Relaxed structures from a DFT study of an O vacancy near the interface of Al2O3 on GaN(0001)

They can include metastable forms and reference structures, such as a clean host or a free molecule. Learned potentials proposed many of the starting structures, and made any amorphous part.

A periodic cell (Al52Ga75H4N75O78, charge +1, net moment 1 μB), relaxed in r2SCAN:
284
Lattice="11.4785 0 0 -0.4415 11.47 0 -0.3313 -0.3754 23.6772" pbc="T T T"
N 3.443 0.904 0.002
N 7.888 5.519 0.032
N 8.743 2.461 0.118
N 2.534 4.009 0.081
N 6.977 8.553 0.118
N 3.883 9.363 0.138
N 6.546 0.174 0.212
N 0.344 1.7 0.217
N 10.965 4.771 0.175
N 4.764 6.276 0.178
N 0.829 10.14 0.158
N 1.69 7.07 0.272
N 10.075 7.858 0.287
N 9.184 10.895 0.279
Ga 5.185 1.503 0.689
Ga 2.166 2.206 0.736
Ga 7.368 3.755 0.693
Ga 10.473 3.001 0.814
Ga 4.323 4.476 0.762
Ga 1.242 5.246 0.833
Ga 9.597 6.026 0.822
Ga 6.569 6.763 0.783
Ga 3.489 7.58 0.83
Ga 5.663 9.825 0.791
Ga 2.595 10.653 0.81
Ga 8.304 0.725 0.851
Ga 0.363 8.371 0.879
Ga 8.694 9.092 0.884
Ga 10.966 11.372 0.87
N 5.192 1.454 2.665
N 2.114 2.209 2.693
N 10.499 2.975 2.748
N 7.399 3.741 2.676
N 4.31 4.496 2.715
N 6.535 6.795 2.731
N 5.646 9.857 2.732
N 2.559 10.633 2.746
N 8.287 0.695 2.773
N 1.233 5.269 2.761
N 9.616 6.029 2.76
N 3.441 7.571 2.759
N 0.358 8.34 2.795
N 8.723 9.099 2.803
N 10.952 11.388 2.786
Ga 5.644 3.225 3.344
Ga 6.507 0.184 3.365
Ga 3.443 0.952 3.368
Ga 0.356 1.711 3.394
Ga 8.719 2.486 3.384
Ga 2.554 3.983 3.381
Ga 10.942 4.758 3.401
Ga 7.843 5.509 3.372
Ga 4.765 6.278 3.365
Ga 1.679 7.049 3.412
Ga 10.057 7.815 3.409
Ga 6.954 8.579 3.404
Ga 3.882 9.358 3.392
Ga 0.804 10.122 3.427
Ga 9.171 10.89 3.418
N 6.509 0.18 5.314
N 3.421 0.94 5.321
N 0.343 1.697 5.341
N 8.727 2.469 5.335
N 5.636 3.225 5.3
N 2.536 3.984 5.334
N 10.934 4.752 5.349
N 7.839 5.518 5.319
N 4.751 6.289 5.315
N 6.956 8.593 5.345
N 3.865 9.354 5.336
N 1.659 7.043 5.352
N 10.053 7.812 5.352
N 0.78 10.107 5.361
N 9.172 10.884 5.358
Ga 4.31 4.5 5.937
Ga 6.519 6.8 5.949
Ga 11.381 -0.085 5.997
Ga 8.273 0.682 5.971
Ga 5.185 1.448 5.956
Ga 2.101 2.203 5.99
Ga 10.495 2.965 5.984
Ga 7.394 3.738 5.959
Ga 1.217 5.261 5.993
Ga 9.601 6.025 5.97
Ga 3.425 7.565 5.961
Ga 0.34 8.32 5.994
Ga 8.731 9.094 5.979
Ga 5.628 9.874 5.971
Ga 2.541 10.628 5.982
N -0.093 -0.103 7.95
N 8.268 0.67 7.926
N 5.164 1.447 7.905
N 10.496 2.95 7.944
N 7.389 3.734 7.911
N 4.299 4.507 7.885
N 9.587 6.017 7.92
N 6.517 6.819 7.894
N 3.405 7.57 7.91
N 0.335 8.307 7.946
N 8.741 9.094 7.928
N 5.613 9.887 7.92
N 2.519 10.621 7.93
N 2.085 2.196 7.952
N 1.199 5.256 7.963
Ga 8.716 2.451 8.54
Ga 5.613 3.226 8.517
Ga 2.551 3.982 8.542
Ga 7.814 5.527 8.538
Ga 4.747 6.3 8.487
Ga 6.955 8.618 8.514
Ga 3.847 9.355 8.544
Ga 6.493 0.204 8.576
Ga 3.416 0.918 8.574
Ga 0.325 1.663 8.608
Ga 10.89 4.745 8.569
Ga 1.658 7.046 8.582
Ga 10.047 7.791 8.562
Ga 0.773 10.079 8.607
Ga 9.173 10.884 8.571
N 4.747 6.32 10.412
N 6.457 0.258 10.542
N 3.39 0.898 10.535
N 8.714 2.453 10.484
N 5.598 3.239 10.461
N 2.571 3.975 10.514
N 7.77 5.529 10.499
N 10.042 7.761 10.515
N 6.956 8.669 10.451
N 3.831 9.361 10.488
N 9.19 10.896 10.522
N 0.312 1.625 10.606
N 10.85 4.738 10.553
N 1.67 7.007 10.581
N 0.776 10.009 10.576
Ga 7.368 3.718 11.037
Ga 1.189 5.2 11.032
Ga 6.474 6.87 11.048
Ga 8.747 9.117 11.047
Ga 2.099 2.185 11.111
Ga 10.452 2.922 11.117
Ga 4.348 4.561 11.059
Ga 3.457 7.579 11.094
Ga 5.6 9.925 11.075
Ga 8.26 0.672 11.184
Ga 5.098 1.519 11.196
Ga 9.502 6.026 11.188
Ga 0.311 8.224 11.231
Ga 2.513 10.587 11.201
Ga -0.534 11.264 11.278
H 8.32 0.648 12.724
O 6.497 7.392 12.824
O 7.304 3.349 12.874
O 4.776 4.801 12.903
O 1.015 4.955 12.891
O 3.822 7.505 12.914
O 9.021 8.994 12.89
O 5.273 10.018 12.893
O 4.653 2 13.018
O 1.875 2.335 12.958
O 8.941 6.167 13.03
O 10.418 2.951 13.094
O 0.163 7.813 13.14
O -0.281 10.686 13.09
O 2.52 10.786 13.091
Al 8.055 7.721 13.592
Al 0.61 3.389 13.702
Al 5.612 3.356 13.739
Al 5.222 8.405 13.791
Al 8.742 2.882 13.864
Al 4.003 6.053 13.92
Al 0.8 6.356 13.941
Al 10.532 9.194 14.002
Al 4.108 10.919 13.986
Al 3.044 2.31 14.324
Al 1.118 11.041 14.294
Al 9.301 5.74 14.701
O 8.68 1.351 14.788
O 2.392 6.185 14.771
O 6.903 8.635 14.832
O 5.58 0.473 15.008
O 4.149 3.628 14.98
O -0.387 5.466 14.983
O 9.53 7.62 15.005
O 4.221 9.43 14.997
O 8.956 4.072 15.124
O 5.044 6.829 15.094
O 0.484 0.729 15.17
O 3.146 0.682 15.168
O 6.655 2.995 15.221
O 0.652 9.508 15.218
O 9.401 10.251 15.191
Al 10.202 0.499 15.326
O 1.456 3.087 15.255
Al 7.038 1.207 15.597
O 7.583 5.997 15.709
Al 7.873 9.71 15.876
Al 6.45 7.338 16.124
Al 7.447 4.254 16.239
Al 4.524 0.849 16.497
Al 2.483 6.516 16.501
Al 0.717 2.043 16.56
O 7.228 11.135 16.559
Al 4.347 3.964 16.705
Al 4.073 9.196 16.688
O 10.421 1.516 16.759
Al -0.219 5.312 16.755
Al 9.445 7.705 16.773
Al 0.878 8.795 16.831
O 0.767 6.761 16.916
O 2.637 8.228 16.893
O 7.879 8.367 17.075
O 6.154 1.479 17.224
O 3.823 2.37 17.262
O 5.941 4.529 17.356
O 3.227 5.211 17.414
O 9.721 6.09 17.411
O 5.313 8.08 17.373
O 10.6 8.872 17.36
O 0.095 3.729 17.466
O 3.993 10.777 17.498
O 8.536 3.748 17.672
Al 9.546 2.369 17.95
Al 7.116 0.37 18.082
O 1.515 1.464 18.109
O 1.361 9.774 18.479
O 8.523 1.13 18.719
Al 9.033 5.074 18.731
Al 3.31 2.324 18.947
Al 10.432 9.49 18.996
Al 5.062 7.71 19.092
Al 1.595 0.021 19.172
Al 5.908 4.649 19.189
Al 0.352 3.464 19.325
O 5.945 10.779 19.277
O -0.579 11.153 19.316
O 10.531 2.27 19.436
O 2.16 3.676 19.354
Al 3.048 5.255 19.394
O 4.704 6.024 19.396
O 8.783 10.087 19.354
Al 4.121 10.665 19.401
O 10.695 5.015 19.476
O 1.812 6.585 19.533
O 3.702 8.832 19.455
O 3.388 0.594 19.555
Al 1.88 8.425 19.589
Al 9.879 0.556 19.714
O 4.789 3.318 19.651
O 7.571 5.173 19.697
O -0.163 8.138 19.741
Al 7.195 9.676 19.845
O 6.525 8.1 19.928
Al 0.093 6.454 20.03
O 1.584 -0.179 21.181
O 6.749 2.11 21.299
O 0.554 3.64 21.28
O 3.11 5.099 21.311
O 3.947 10.627 21.323
O 9.349 0.652 21.417
O 1.87 8.718 21.389
O 3.439 2.286 21.541
O 5.848 4.8 21.517
Al 5.261 2.963 21.578
O 8.989 3.856 21.58
O 7.351 9.737 21.61
Al 3.183 0.49 21.741
Al 7.642 5.149 21.706
O 10.877 6.261 21.657
O 8.126 6.944 21.663
O 4.813 7.653 21.699
O 10.206 9.316 21.735
Al 8.342 2.14 21.926
Al 2.256 3.631 21.881
Al 6.671 8.073 21.874
Al 10.63 4.457 22.007
Al 4.509 5.904 22.011
Al 3.59 8.986 21.954
Al 0.519 9.798 21.981
Al 9.735 7.552 22.146
Al 8.849 10.483 22.145
H 6.249 -0.215 22.868
H -0.014 1.298 22.873
H 1.335 6.713 22.93
N 5.281 2.884 23.635

A periodic cell (Al52Ga75H4N75O78, charge +1, net moment 1 μB), relaxed in r2SCAN:
284
Lattice="11.4785 0 0 -0.4415 11.47 0 -0.3313 -0.3754 23.6772" pbc="T T T"
N 7.871 5.5 0.047
N 8.741 2.454 0.127
N 2.53 4.005 0.083
N 6.964 8.552 0.141
N 0.813 10.117 0.12
N 6.54 0.169 0.228
N 0.339 1.692 0.213
N 10.96 4.773 0.158
N 4.751 6.269 0.19
N 3.89 9.361 0.168
N 1.684 7.064 0.268
N 10.056 7.843 0.276
N 9.169 10.891 0.285
Ga 5.169 1.489 0.687
Ga 2.161 2.199 0.723
Ga 7.358 3.741 0.693
Ga 10.472 3.002 0.801
Ga 4.315 4.467 0.763
Ga 1.233 5.241 0.821
Ga 9.584 6.014 0.81
Ga 6.56 6.752 0.783
Ga 3.48 7.575 0.833
Ga 5.662 9.822 0.813
Ga 2.572 10.64 0.79
Ga 10.962 11.355 0.846
Ga 8.299 0.723 0.856
Ga 0.344 8.359 0.857
Ga 8.688 9.084 0.88
N 5.185 1.444 2.671
N 2.111 2.203 2.687
N 10.498 2.971 2.742
N 7.395 3.731 2.684
N 4.305 4.489 2.721
N 6.53 6.788 2.737
N 2.548 10.625 2.737
N 8.284 0.689 2.78
N 1.228 5.263 2.757
N 9.611 6.021 2.756
N 3.435 7.565 2.764
N 0.351 8.332 2.783
N 8.721 9.092 2.803
N 5.644 9.853 2.752
N 10.949 11.379 2.771
Ga 5.639 3.216 3.343
Ga 6.504 0.181 3.37
Ga 3.434 0.942 3.361
Ga 0.353 1.702 3.382
Ga 8.72 2.481 3.382
Ga 2.548 3.977 3.375
Ga 10.938 4.752 3.395
Ga 7.84 5.501 3.368
Ga 4.761 6.273 3.364
Ga 1.671 7.044 3.405
Ga 10.053 7.806 3.4
Ga 6.953 8.571 3.405
Ga 3.873 9.355 3.388
Ga 0.796 10.113 3.416
Ga 9.171 10.883 3.411
N 6.509 0.178 5.319
N 3.418 0.934 5.316
N 0.341 1.692 5.333
N 8.729 2.466 5.335
N 5.635 3.22 5.3
N 2.534 3.98 5.33
N 10.934 4.747 5.346
N 7.839 5.513 5.318
N 4.751 6.286 5.316
N 1.657 7.039 5.348
N 10.053 7.806 5.347
N 6.957 8.588 5.347
N 3.862 9.352 5.334
N 0.778 10.102 5.354
N 9.173 10.879 5.354
Ga 4.31 4.496 5.933
Ga 11.381 -0.089 5.994
Ga 8.276 0.678 5.97
Ga 5.182 1.444 5.955
Ga 2.098 2.198 5.984
Ga 10.497 2.961 5.981
Ga 7.396 3.734 5.958
Ga 1.216 5.257 5.989
Ga 9.601 6.021 5.968
Ga 6.521 6.795 5.95
Ga 3.424 7.562 5.957
Ga 0.337 8.317 5.991
Ga 8.733 9.09 5.978
Ga 5.627 9.869 5.968
Ga 2.538 10.624 5.979
N -0.089 -0.105 7.947
N 8.275 0.666 7.924
N 5.165 1.445 7.902
N 2.086 2.192 7.946
N 10.502 2.947 7.94
N 7.395 3.732 7.909
N 4.304 4.505 7.878
N 9.592 6.015 7.918
N 6.524 6.814 7.894
N 3.411 7.568 7.904
N 0.336 8.305 7.943
N 8.747 9.089 7.926
N 5.618 9.884 7.915
N 2.52 10.62 7.926
N 1.203 5.254 7.959
Ga 8.722 2.448 8.543
Ga 5.618 3.224 8.515
Ga 2.558 3.978 8.536
Ga 7.821 5.524 8.545
Ga 4.753 6.297 8.486
Ga 6.96 8.616 8.516
Ga 3.85 9.356 8.541
Ga 6.496 0.202 8.572
Ga 3.417 0.917 8.576
Ga 0.329 1.66 8.613
Ga 10.892 4.742 8.57
Ga 1.663 7.047 8.576
Ga 10.05 7.787 8.569
Ga 0.776 10.077 8.609
Ga 9.179 10.879 8.575
N 4.758 6.318 10.41
N 6.463 0.259 10.53
N 3.391 0.902 10.534
N 8.723 2.451 10.483
N 5.608 3.24 10.453
N 2.583 3.972 10.5
N 10.859 4.738 10.549
N 7.783 5.529 10.506
N 10.049 7.756 10.52
N 6.964 8.669 10.45
N 3.837 9.366 10.481
N 9.198 10.891 10.523
N 0.318 1.625 10.606
N 1.68 7.013 10.566
N 0.781 10.011 10.575
Ga 7.376 3.716 11.044
Ga 1.203 5.203 11.012
Ga 2.104 2.191 11.127
Ga 10.459 2.923 11.129
Ga 4.358 4.558 11.061
Ga 6.485 6.87 11.058
Ga 3.469 7.583 11.087
Ga 8.754 9.113 11.065
Ga 5.607 9.927 11.074
Ga 8.264 0.669 11.186
Ga 5.107 1.519 11.193
Ga 9.513 6.022 11.213
Ga 0.319 8.225 11.234
Ga 2.519 10.59 11.207
Ga -0.527 11.263 11.29
H 8.316 0.625 12.722
O 6.528 7.395 12.828
O 7.313 3.348 12.873
O 4.787 4.796 12.901
O 1.063 4.977 12.856
O 3.851 7.519 12.897
O 9.042 8.983 12.901
O 5.285 10.03 12.887
O 4.674 1.991 13.001
O 1.864 2.367 12.965
O 10.418 2.977 13.089
O 8.978 6.15 13.059
O 0.191 7.823 13.133
O -0.269 10.695 13.097
O 2.525 10.79 13.089
Al 8.087 7.702 13.617
Al 5.62 3.343 13.749
Al 0.598 3.454 13.724
Al 5.249 8.419 13.797
Al 8.743 2.895 13.884
Al 4.032 6.068 13.904
Al 0.834 6.364 13.924
Al 10.549 9.197 14.027
Al 4.116 10.935 13.986
Al 1.125 11.055 14.314
Al 3.011 2.322 14.35
O 2.426 6.181 14.744
O 8.686 1.343 14.774
Al 9.34 5.735 14.757
O 6.928 8.642 14.834
O -0.325 5.38 14.913
O 5.589 0.487 15.009
O 4.159 3.607 14.98
O 9.579 7.62 15.02
O 4.245 9.445 14.995
O 5.059 6.851 15.081
O 0.48 0.73 15.206
O 3.148 0.68 15.159
O 6.682 2.999 15.223
O 8.978 4.063 15.153
O 0.659 9.517 15.227
O 9.423 10.253 15.215
O 1.463 3.086 15.259
Al 10.197 0.51 15.365
Al 7.052 1.208 15.604
O 7.572 5.992 15.677
Al 7.897 9.704 15.895
Al 6.469 7.339 16.121
Al 7.466 4.261 16.267
Al 4.538 0.855 16.501
Al 2.499 6.522 16.474
Al 0.707 2.052 16.586
O 7.249 11.136 16.573
Al 4.337 3.965 16.705
Al -0.159 5.262 16.701
Al 4.092 9.2 16.686
O 10.391 1.557 16.778
O 0.779 6.75 16.844
Al 9.49 7.68 16.81
Al 0.914 8.819 16.848
O 2.662 8.224 16.863
O 7.91 8.348 17.07
O 6.166 1.482 17.223
O 9.757 5.993 17.212
O 3.826 2.369 17.267
O 5.925 4.535 17.35
O 3.212 5.212 17.402
O 5.332 8.077 17.37
O 10.645 8.835 17.423
O 0.15 3.705 17.458
O 4.012 10.783 17.495
O 8.531 3.825 17.728
Al 9.533 2.436 17.987
Al 7.131 0.382 18.095
O 1.534 1.452 18.113
O 1.452 9.796 18.439
O 8.515 1.173 18.741
Al 9.033 5.257 18.755
Al 3.309 2.317 18.954
Al 10.372 9.463 19.047
Al 5.06 7.691 19.083
Al 1.589 -0.005 19.151
Al 5.886 4.625 19.18
Al 0.358 3.476 19.333
O 5.941 10.792 19.282
O -0.589 11.13 19.285
O 10.557 2.26 19.442
O 2.171 3.676 19.373
O 10.729 4.981 19.446
Al 2.978 5.298 19.392
O 4.67 6.01 19.402
O 8.746 10.126 19.37
Al 4.121 10.658 19.398
O 1.727 6.608 19.491
O 3.719 8.825 19.454
O 3.39 0.589 19.581
Al 1.893 8.444 19.622
Al 9.886 0.564 19.702
O 4.81 3.271 19.666
O 7.522 5.137 19.733
Al -0.071 6.563 19.935
O 6.502 8.1 19.942
O -0.006 8.34 19.895
Al 7.169 9.675 19.86
O 1.577 -0.235 21.16
O 6.741 2.086 21.341
O 0.546 3.612 21.299
O 3.066 5.127 21.317
O 3.963 10.624 21.336
O 9.354 0.652 21.421
O 1.942 8.69 21.44
O 3.424 2.281 21.557
Al 5.25 2.946 21.574
O 8.979 3.85 21.594
O 5.805 4.774 21.561
O 10.849 6.276 21.627
O 7.315 9.738 21.628
Al 3.168 0.472 21.713
Al 7.606 5.124 21.684
O 8.051 6.918 21.717
O 4.813 7.642 21.731
O 10.139 9.299 21.755
Al 8.346 2.137 21.927
Al 2.245 3.634 21.871
Al 6.644 8.067 21.888
Al 0.501 9.713 21.914
Al 10.627 4.473 21.972
Al 4.484 5.895 22.016
Al 3.619 8.99 21.985
Al 9.674 7.529 22.12
Al 8.819 10.484 22.145
H 6.242 -0.225 22.884
H -0.019 1.295 22.869
H 1.337 6.707 22.926
N 3.098 0.517 23.672
N 5.268 2.867 23.657

A periodic cell (Al52Ga75H4N75O78, charge +2), relaxed in r2SCAN:
284
Lattice="11.4785 0 0 -0.4415 11.47 0 -0.3313 -0.3754 23.6772" pbc="T T T"
N 3.457 0.922 0.011
N 7.89 5.528 0.024
N 8.747 2.468 0.124
N 2.542 4.024 0.079
N 10.103 7.89 0.129
N 6.988 8.556 0.117
N 6.554 0.182 0.219
N 0.352 1.71 0.223
N 10.97 4.762 0.183
N 4.765 6.284 0.171
N 3.891 9.373 0.156
N 0.859 10.163 0.173
N 1.701 7.077 0.268
N 9.196 10.914 0.294
Ga 5.198 1.515 0.698
Ga 2.172 2.221 0.738
Ga 7.382 3.768 0.694
Ga 10.474 3.006 0.824
Ga 4.328 4.486 0.762
Ga 1.243 5.256 0.83
Ga 9.619 6.073 0.756
Ga 6.574 6.767 0.776
Ga 3.491 7.584 0.834
Ga 0.354 8.377 0.832
Ga 8.735 9.082 0.832
Ga 5.683 9.829 0.795
Ga 2.613 10.671 0.83
Ga 8.312 0.734 0.86
Ga 10.979 11.382 0.878
N 5.201 1.462 2.671
N 2.122 2.217 2.695
N 7.409 3.748 2.676
N 4.316 4.502 2.715
N 9.626 6.05 2.715
N 6.539 6.8 2.723
N 5.657 9.862 2.732
N 8.294 0.7 2.779
N 10.504 2.979 2.755
N 1.24 5.275 2.759
N 3.447 7.578 2.76
N 0.36 8.346 2.763
N 8.74 9.098 2.766
N 2.572 10.642 2.758
N 10.963 11.396 2.79
Ga 5.653 3.235 3.344
Ga 6.514 0.189 3.368
Ga 3.45 0.962 3.374
Ga 0.363 1.718 3.398
Ga 8.726 2.491 3.387
Ga 2.559 3.991 3.381
Ga 10.942 4.772 3.383
Ga 7.86 5.521 3.352
Ga 4.772 6.285 3.363
Ga 1.679 7.06 3.399
Ga 10.067 7.822 3.393
Ga 6.973 8.583 3.387
Ga 3.894 9.362 3.394
Ga 0.81 10.121 3.417
Ga 9.179 10.886 3.404
N 6.514 0.183 5.315
N 3.426 0.945 5.323
N 0.348 1.701 5.342
N 8.731 2.472 5.336
N 5.641 3.229 5.298
N 2.539 3.989 5.332
N 10.936 4.758 5.335
N 7.848 5.523 5.304
N 4.756 6.293 5.312
N 1.662 7.049 5.341
N 10.059 7.816 5.339
N 6.965 8.597 5.331
N 3.872 9.357 5.335
N 9.177 10.884 5.348
N 0.786 10.108 5.354
Ga 4.314 4.503 5.934
Ga 6.528 6.804 5.939
Ga 11.385 -0.085 5.99
Ga 8.28 0.682 5.968
Ga 5.191 1.451 5.957
Ga 2.104 2.207 5.991
Ga 10.5 2.972 5.978
Ga 7.4 3.745 5.952
Ga 1.218 5.267 5.983
Ga 9.606 6.031 5.962
Ga 3.428 7.568 5.956
Ga 0.343 8.324 5.989
Ga 8.738 9.096 5.973
Ga 5.636 9.874 5.967
Ga 2.546 10.63 5.979
N -0.09 -0.104 7.944
N 8.273 0.668 7.923
N 5.168 1.446 7.904
N 10.5 2.951 7.938
N 7.392 3.736 7.904
N 4.302 4.506 7.88
N 9.59 6.019 7.913
N 6.522 6.819 7.885
N 3.407 7.569 7.904
N 0.337 8.307 7.941
N 8.745 9.093 7.923
N 5.618 9.885 7.916
N 2.521 10.62 7.927
N 2.087 2.195 7.952
N 1.201 5.257 7.954
Ga 8.719 2.452 8.533
Ga 5.616 3.226 8.513
Ga 2.553 3.983 8.536
Ga 7.817 5.527 8.533
Ga 4.751 6.3 8.48
Ga 6.958 8.617 8.512
Ga 3.85 9.355 8.541
Ga 6.496 0.202 8.575
Ga 3.418 0.917 8.574
Ga 0.326 1.661 8.606
Ga 10.892 4.746 8.564
Ga 1.66 7.046 8.576
Ga 10.05 7.792 8.56
Ga 0.775 10.079 8.606
Ga 9.178 10.882 8.571
N 4.747 6.316 10.405
N 6.957 8.665 10.45
N 6.458 0.254 10.541
N 3.387 0.895 10.535
N 8.714 2.452 10.476
N 5.598 3.235 10.455
N 2.57 3.972 10.505
N 10.851 4.736 10.548
N 7.771 5.526 10.494
N 10.042 7.759 10.514
N 3.83 9.359 10.485
N 9.192 10.891 10.523
N 0.311 1.62 10.604
N 1.669 7.006 10.573
N 0.775 10.007 10.576
Ga 7.367 3.715 11.035
Ga 1.19 5.198 11.025
Ga 6.473 6.865 11.045
Ga 2.097 2.184 11.113
Ga 10.451 2.918 11.114
Ga 4.348 4.557 11.051
Ga 3.458 7.575 11.087
Ga 8.747 9.113 11.053
Ga 5.599 9.92 11.076
Ga 8.261 0.672 11.18
Ga 5.098 1.515 11.194
Ga 9.502 6.022 11.185
Ga 0.311 8.222 11.231
Ga 2.512 10.584 11.204
Ga -0.533 11.257 11.287
H 8.331 0.655 12.718
O 6.493 7.38 12.823
O 7.298 3.34 12.869
O 4.767 4.788 12.896
O 1.025 4.955 12.882
O 3.819 7.492 12.906
O 9.017 8.983 12.896
O 5.265 10.003 12.894
O 4.647 1.989 13.014
O 1.864 2.341 12.956
O 8.947 6.16 13.028
O 10.411 2.948 13.085
O 0.164 7.81 13.139
O -0.282 10.665 13.103
O 2.51 10.772 13.096
Al 8.051 7.707 13.593
Al 5.603 3.344 13.735
Al 0.598 3.397 13.705
Al 5.216 8.39 13.79
Al 8.734 2.863 13.859
Al 3.998 6.04 13.912
Al 0.797 6.351 13.934
Al 10.524 9.173 14.015
Al 4.098 10.899 13.985
Al 3.022 2.303 14.328
Al 1.113 11.017 14.316
Al 9.301 5.722 14.7
O 8.667 1.33 14.785
O 2.39 6.192 14.767
O 6.901 8.623 14.833
O 5.56 0.453 15.01
O 4.131 3.623 14.98
O -0.382 5.427 14.961
O 9.547 7.601 15.017
O 4.197 9.407 14.999
O 8.949 4.054 15.118
O 5.034 6.816 15.092
O 0.475 0.704 15.186
O 3.126 0.675 15.174
O 6.641 2.979 15.217
O 9.4 10.226 15.217
Al 10.189 0.479 15.335
O 1.439 3.069 15.258
O 0.649 9.484 15.263
Al 7.02 1.189 15.591
O 7.576 5.98 15.691
Al 7.867 9.691 15.893
Al 6.451 7.321 16.109
Al 7.435 4.24 16.23
Al 4.5 0.844 16.497
Al 2.479 6.525 16.49
Al 0.704 2.017 16.57
O 7.212 11.12 16.565
Al 4.321 3.961 16.706
Al -0.218 5.277 16.733
Al 4.066 9.192 16.692
O 10.404 1.503 16.761
Al 9.45 7.676 16.791
O 0.754 6.748 16.887
Al 0.842 8.743 16.875
O 2.63 8.224 16.973
O 7.88 8.336 17.077
O 6.124 1.464 17.216
O 3.79 2.369 17.268
O 5.916 4.534 17.348
O 3.198 5.221 17.424
O 9.726 6.046 17.386
O 5.322 8.078 17.357
O 0.096 3.704 17.465
O 10.599 8.817 17.451
O 3.953 10.77 17.509
O 8.515 3.743 17.663
Al 9.536 2.372 17.945
Al 7.112 0.379 18.08
O 1.482 1.429 18.144
O 1.263 9.641 18.642
O 8.488 1.173 18.721
Al 9.017 5.065 18.722
Al 3.302 2.328 18.961
Al 5.129 7.701 19.07
Al 10.289 9.421 19.086
Al 1.543 -0.002 19.238
Al 5.887 4.647 19.182
Al 0.341 3.422 19.329
O 8.692 10.178 19.316
O 5.925 10.825 19.3
O 10.527 2.232 19.423
O 2.147 3.69 19.353
Al 2.997 5.287 19.381
O 4.673 6.042 19.391
Al 4.131 10.707 19.409
O -0.619 11.084 19.359
O 10.667 4.944 19.48
O 1.691 6.666 19.51
O 3.805 8.854 19.457
O 3.375 0.596 19.571
Al 2.098 8.419 19.593
Al 9.842 0.541 19.695
O 4.785 3.314 19.651
O 7.55 5.171 19.684
O 10.45 7.843 19.921
O 6.55 8.123 19.939
Al 7.156 9.725 19.889
Al -0.025 6.427 20.014
O 1.59 -0.114 21.204
O 6.743 2.116 21.313
O 0.553 3.564 21.286
O 3.066 5.149 21.292
O 3.939 10.637 21.335
O 9.333 0.678 21.413
O 1.859 8.742 21.356
O 3.449 2.314 21.547
O 5.833 4.813 21.513
Al 5.266 2.979 21.586
O 8.989 3.86 21.584
O 8.136 6.931 21.644
O 7.384 9.739 21.638
Al 7.644 5.156 21.7
O -0.496 6.177 21.702
O 4.815 7.669 21.705
O 10.271 9.469 21.728
Al 3.199 0.523 21.752
Al 8.34 2.153 21.927
Al 2.25 3.647 21.875
Al 9.816 7.582 21.89
Al 6.706 8.064 21.882
Al 10.65 4.422 22.014
Al 4.496 5.919 22.002
Al 3.604 9.004 21.988
Al 0.545 9.878 22.008
Al 8.87 10.53 22.165
H 6.261 -0.202 22.876
H -0.007 1.317 22.879
H 1.334 6.692 22.927
N 5.289 2.896 23.646
